Relaxed point defects in In5Se3As3 (Cm)

Each is one defect in a periodic cell, named by the atoms that it adds and removes. Nearby atoms may have rearranged, and its site needn't be the most stable one. Unless it was free, the lattice is the bulk crystal's, which may come from another functional.

One Se vacancy (As18In30Se17), relaxed in r2SCAN+rVV10:
65
Lattice="8.4359 -6.3133 6.8592 8.4359 6.3133 6.8592 11.9999 0 27.5007" pbc="T T T"
In 2.369 0.034 3.549
Se 5.896 2.002 6.025
Se 6.022 -1.954 6.124
As 2.764 0.006 6.132
Se 4.822 -0.006 9.292
As 8.354 2.096 9.383
As 8.618 -2.089 9.597
In 10.812 2.075 10.288
In 7.208 -0.031 10.463
In 11.008 -2.088 10.956
Se 10.772 1.962 12.924
As 14.742 -0.096 12.97
As 7.623 -0.002 13.024
In 12.935 -1.985 13.285
In 13.364 2.005 13.606
In 9.659 4.28 13.596
As 13.097 -2.073 16.032
Se 16.837 0.023 16.142
Se 9.589 0.022 16.175
As 13.199 2.107 16.249
In 15.543 -2.082 17.041
In 12.053 -4.19 17.13
In 15.652 2.151 17.144
In 12.002 4.231 17.161
In 12.002 -0.022 17.288
Se 15.536 -1.965 19.704
As 12.426 -0.004 19.845
Se 15.43 1.978 19.785
In 14.524 -4.306 20.494
In 10.897 -1.998 20.513
In 10.896 2 20.491
In 14.46 4.378 20.532
In 17.86 1.687 20.633
As 14.358 -4.206 23.141
As 17.979 -2.072 23.115
Se 14.403 0.015 23.067
As 17.983 2.125 23.195
As 14.344 4.228 23.17
In 16.8 -4.198 24.062
In 13.167 -2.085 24.079
In 13.172 2.096 24.11
In 16.781 4.273 24.083
In 16.774 -0.002 24.244
Se 20.346 -1.94 26.646
Se 20.401 1.972 26.612
Se 16.754 -4.339 26.684
Se 16.753 4.362 26.698
As 17.225 0.026 26.791
In 15.698 -1.987 27.413
In 15.674 2.018 27.448
Se 19.234 -0.017 29.902
As 19.188 -4.204 29.998
As 19.167 4.208 30.007
As 15.58 -2.096 30.062
As 15.506 2.194 30.082
In 17.971 2.057 30.91
In 18.032 -2.085 30.992
In 21.592 0.018 31.099
Se 21.545 -4.339 33.591
As 22.047 0.066 33.645
Se 21.565 4.374 33.561
In 20.448 2.03 34.241
In 20.615 -1.967 34.409
Se 23.965 -0.098 36.89
In 26.406 0.025 37.903
